Relaxed structures: P63/mmc SrCuAs(0001) on P-3m1 BaMg2Bi2(0001)

4 cells of SrCuAs(0001) on 3 of BaMg2Bi2(0001), with [2-1-10] along [1-100]; the film is strained by −0.8% and −0.8% in the plane and +0.7% along its normal. The learned potential PET-MAD placed the film on the substrate, for up to three pairs of terminations. DFT then relaxed up to 6 Å on each side of the interface, with the rest of the substrate held and the rest of the film rigid, and the same atoms of each slab alone.

The interface (24 As, 9 Ba, 18 Bi, 24 Cu, 18 Mg and 24 Sr atoms), relaxed in r2SCAN+rVV10:
117
Lattice="0 8.4186 0 -7.2907 -4.2093 0 0 0 64" pbc="T T F"
Mg -4.864 -2.804 7.526
Mg -2.433 1.406 7.526
Mg -0.003 5.615 7.526
Bi -2.431 -1.402 8.078
Bi -4.861 2.807 8.078
Bi -0.001 2.807 8.078
Ba -7.288 -4.205 10.379
Ba -4.858 0.004 10.379
Ba -2.428 4.213 10.379
Bi -4.861 -2.806 12.582
Bi -2.43 1.403 12.582
Bi 0 5.612 12.582
Mg -2.43 -1.403 13.514
Mg -4.861 2.806 13.514
Mg 0 2.806 13.514
Mg -4.861 -2.806 15.528
Mg -2.43 1.403 15.528
Mg 0 5.612 15.528
Bi -2.43 -1.403 16.46
Bi -4.861 2.806 16.46
Bi 0 2.806 16.46
Ba -4.861 0 18.645
Ba 0 0 18.645
Ba -2.43 4.209 18.645
Bi -4.861 -2.806 20.83
Bi -2.43 1.403 20.83
Bi 0 5.612 20.83
Mg -2.43 -1.403 21.762
Mg -4.861 2.806 21.762
Mg 0 2.806 21.762
Mg -4.861 -2.806 23.776
Mg -2.43 1.403 23.776
Mg 0 5.612 23.776
Bi -2.43 -1.403 24.708
Bi -4.861 2.806 24.708
Bi 0 2.806 24.708
Ba -4.808 -0.119 26.912
Ba -0.051 0.046 26.855
Ba -2.427 4.246 26.929
Bi -7.228 1.376 28.814
Bi -5.093 -2.817 29.293
Bi -2.456 1.367 29.27
Mg -4.854 2.794 29.36
Sr -0.172 3.241 30.999
Sr -0.458 7.74 31.112
Mg -3.736 1.128 31.838
Mg -3.868 5.435 31.8
Cu -6.296 1.232 33.113
Cu -6.267 -2.989 33.239
Cu -2.653 3.319 33.237
Cu -2.663 -0.895 33.32
As -5.074 3.297 33.285
As -1.455 5.421 33.28
As -5.076 -0.865 33.37
As -1.419 1.23 33.475
Sr -3.862 1.232 35.512
Sr -0.213 3.349 35.46
Sr -3.861 5.418 35.502
Sr -0.2 7.517 35.461
As -6.284 -2.985 37.612
Cu -5.069 -0.88 37.612
As -2.639 -0.88 37.612
As -6.284 1.224 37.612
Cu -1.424 1.224 37.612
Cu -5.069 3.329 37.612
As -2.639 3.329 37.612
Cu -1.424 5.434 37.612
Sr -3.854 1.224 39.755
Sr -0.209 3.329 39.755
Sr -3.854 5.434 39.755
Sr -0.209 7.538 39.755
Cu -6.284 -2.985 41.897
As -5.069 -0.88 41.897
Cu -2.639 -0.88 41.897
Cu -6.284 1.224 41.897
As -1.424 1.224 41.897
As -5.069 3.329 41.897
Cu -2.639 3.329 41.897
As -1.424 5.434 41.897
Sr -3.854 1.224 44.039
Sr -0.209 3.329 44.039
Sr -3.854 5.434 44.039
Sr -0.209 7.538 44.039
As -6.284 -2.985 46.181
Cu -5.069 -0.88 46.181
As -2.639 -0.88 46.181
As -6.284 1.224 46.181
Cu -1.424 1.224 46.181
Cu -5.069 3.329 46.181
As -2.639 3.329 46.181
Cu -1.424 5.434 46.181
Sr -3.854 1.224 48.323
Sr -0.209 3.329 48.323
Sr -3.854 5.434 48.323
Sr -0.209 7.538 48.323
Cu -6.284 -2.985 50.465
As -5.069 -0.88 50.465
Cu -2.639 -0.88 50.465
Cu -6.284 1.224 50.465
As -1.424 1.224 50.465
As -5.069 3.329 50.465
Cu -2.639 3.329 50.465
As -1.424 5.434 50.465
Sr -3.843 1.225 52.574
Sr -0.223 3.33 52.604
Sr -3.843 5.434 52.574
Sr -0.223 7.54 52.604
As -6.292 -2.983 54.662
Cu -5.13 -0.881 54.653
As -6.292 1.226 54.662
Cu -5.13 3.328 54.653
As -2.608 -0.88 54.806
Cu -1.362 1.222 54.79
As -2.608 3.329 54.806
Cu -1.362 5.431 54.79
Sr -3.933 1.227 56.503
Sr -3.933 5.436 56.503

The strained slab of P63/mmc SrCuAs(0001) alone (24 As, 24 Cu and 24 Sr atoms), relaxed in r2SCAN+rVV10:
72
Lattice="0 8.4186 0 -7.2907 -4.2093 0 0 0 38.4" pbc="T T F"
Sr -0.109 3.307 6.698
Sr -0.109 7.516 6.698
Cu -2.696 -0.897 8.395
As -1.458 1.199 8.383
Cu -2.696 3.312 8.395
As -1.458 5.408 8.383
Cu -6.229 -3.003 8.542
Cu -6.228 1.206 8.541
As -5.064 -0.905 8.601
As -5.065 3.305 8.601
Sr -3.837 1.204 10.609
Sr -0.226 3.311 10.642
Sr -3.837 5.413 10.609
Sr -0.226 7.52 10.641
As -6.282 -3.002 12.773
Cu -5.067 -0.897 12.773
As -2.636 -0.897 12.773
As -6.282 1.208 12.773
Cu -1.421 1.208 12.773
Cu -5.067 3.312 12.773
As -2.636 3.312 12.773
Cu -1.421 5.417 12.773
Sr -3.852 1.208 14.915
Sr -0.206 3.312 14.915
Sr -3.852 5.417 14.915
Sr -0.206 7.522 14.915
Cu -6.282 -3.002 17.057
As -5.067 -0.897 17.057
Cu -2.636 -0.897 17.057
Cu -6.282 1.208 17.057
As -1.421 1.208 17.057
As -5.067 3.312 17.057
Cu -2.636 3.312 17.057
As -1.421 5.417 17.057
Sr -3.852 1.208 19.199
Sr -0.206 3.312 19.199
Sr -3.852 5.417 19.199
Sr -0.206 7.522 19.199
As -6.282 -3.002 21.341
Cu -5.067 -0.897 21.341
As -2.636 -0.897 21.341
As -6.282 1.208 21.341
Cu -1.421 1.208 21.341
Cu -5.067 3.312 21.341
As -2.636 3.312 21.341
Cu -1.421 5.417 21.341
Sr -3.852 1.208 23.484
Sr -0.206 3.312 23.484
Sr -3.852 5.417 23.484
Sr -0.206 7.522 23.484
Cu -6.282 -3.002 25.626
As -5.067 -0.897 25.626
Cu -2.636 -0.897 25.626
Cu -6.282 1.208 25.626
As -1.421 1.208 25.626
As -5.067 3.312 25.626
Cu -2.636 3.312 25.626
As -1.421 5.417 25.626
Sr -3.841 1.208 27.734
Sr -3.841 5.417 27.734
Sr -0.22 3.313 27.764
Sr -0.22 7.523 27.764
As -6.289 -3 29.822
Cu -5.127 -0.898 29.813
As -6.289 1.209 29.822
Cu -5.127 3.312 29.813
As -2.605 -0.896 29.966
Cu -1.359 1.205 29.951
As -2.605 3.313 29.966
Cu -1.359 5.414 29.951
Sr -3.93 1.21 31.663
Sr -3.93 5.419 31.663
